Relaxed crystal structures

Y(SeO3)F (P21/c), relaxed in HSE06:
{"group": "P2_1/c", "cell": {"a": 6.584, "b": 6.964, "c": 7.225, "beta": 98.4}, "sites": [["Y", "4e", 0.1425, 0.1391, 0.3257], ["Se", "4e", 0.348, 0.6209, 0.2881], ["O", "4e", 0.1759, 0.0266, 0.6497], ["O", "4e", 0.1768, 0.6942, 0.7774], ["O", "4e", 0.4879, 0.1844, 0.3574], ["F", "4e", 0.1642, 0.1232, 0.0267]]}

Y3O4Br (Cmcm), relaxed in HSE06:
{"group": "Cmcm", "cell": {"a": 4.063, "b": 11.693, "c": 11.592}, "sites": [["Y", "4c", 0, 0.3822, 0.25], ["Y", "8f", 0, 0.3134, 0.6032], ["O", "4c", 0, 0.567, 0.25], ["O", "4c", 0, 0.8096, 0.25], ["O", "8f", 0, 0.2702, 0.0896], ["Br", "4a", 0, 0, 0]]}

Ba2YTaO6 (I4/m), relaxed in HSE06:
{"group": "I4/m", "cell": {"a": 5.953, "c": 8.465}, "sites": [["Ba", "4d", 0, 0.5, 0.25], ["Y", "2a", 0, 0, 0], ["Ta", "2b", 0, 0, 0.5], ["O", "4e", 0, 0, 0.2645], ["O", "8h", 0.2384, 0.2911, 0]]}

LiYSiO4 (P21/c), relaxed in HSE06:
{"group": "P2_1/c", "cell": {"a": 5.4, "b": 6.168, "c": 10.837, "beta": 113.51}, "sites": [["Li", "4e", 0.0785, 0.1338, 0.4306], ["Y", "4e", 0.4472, 0.6177, 0.6521], ["Si", "4e", 0.0948, 0.6513, 0.359], ["O", "4e", 0.1847, 0.6637, 0.9752], ["O", "4e", 0.2262, 0.0712, 0.9445], ["O", "4e", 0.231, 0.1406, 0.2226], ["O", "4e", 0.2396, 0.6617, 0.2522]]}

YAsO4 (I41/amd), relaxed in HSE06:
{"group": "I4_1/amd", "origin": 2, "cell": {"a": 7.068, "c": 6.287}, "sites": [["Y", "4a", 0, 0.75, 0.125], ["As", "4b", 0, 0.25, 0.375], ["O", "16h", 0, 0.0693, 0.201]]}

Rb2KYF6 (P21/c), relaxed in HSE06:
{"group": "P2_1/c", "cell": {"a": 6.525, "b": 6.688, "c": 11.307, "beta": 124.95}, "sites": [["Rb", "4e", 0.2355, 0.0439, 0.7479], ["K", "2a", 0, 0, 0], ["Y", "2d", 0.5, 0, 0.5], ["F", "4e", 0.191, 0.1844, 0.4583], ["F", "4e", 0.2652, 0.7366, 0.4446], ["F", "4e", 0.367, 0.0394, 0.276]]}

NaY(PO4)F (C2/m), relaxed in HSE06:
{"group": "C2/m", "cell": {"a": 8.931, "b": 6.941, "c": 6.48, "beta": 105.98}, "sites": [["Na", "4g", 0, 0.2059, 0], ["Y", "4i", 0.2174, 0, 0.6173], ["P", "4i", 0.3455, 0, 0.2236], ["O", "4i", 0.2427, 0, 0.9922], ["O", "4i", 0.4829, 0, 0.7722], ["O", "8j", 0.1953, 0.3248, 0.6553], ["F", "4i", 0.0182, 0, 0.311]]}

Y2O3 (Ia-3), relaxed in HSE06:
{"group": "Ia-3", "cell": {"a": 10.588}, "sites": [["Y", "8b", 0.25, 0.25, 0.25], ["Y", "24d", 0.9672, 0, 0.25], ["O", "48e", 0.3905, 0.1516, 0.3801]]}
